Relaxed surfaces of Hf2B3Cu (P-3m1)

Miller indices refer to the conventional cell with roughly a = 3.1 Å, c = 16.2 Å. A slab's termination, or an adsorbate's site, needn't be the most stable one. Unless it was free, the lattice is the bulk crystal's, which may come from another functional.

A (0001) slab (6 B, 2 Cu and 4 Hf atoms), relaxed in r2SCAN:
12
Lattice="3.1379 0 0 -1.5689 2.7175 0 0 0 29.543" pbc="T T F"
Cu 1.569 0.906 7.554
Hf 0 0 9.572
B 1.569 0.906 11.292
B 0 1.812 11.28
Hf 0 0 13.028
B 1.569 0.906 14.773
B 0 1.812 14.77
Hf 0 0 16.515
B 1.569 0.906 18.263
B 0 1.812 18.251
Hf 0 0 19.971
Cu 0 1.812 21.989
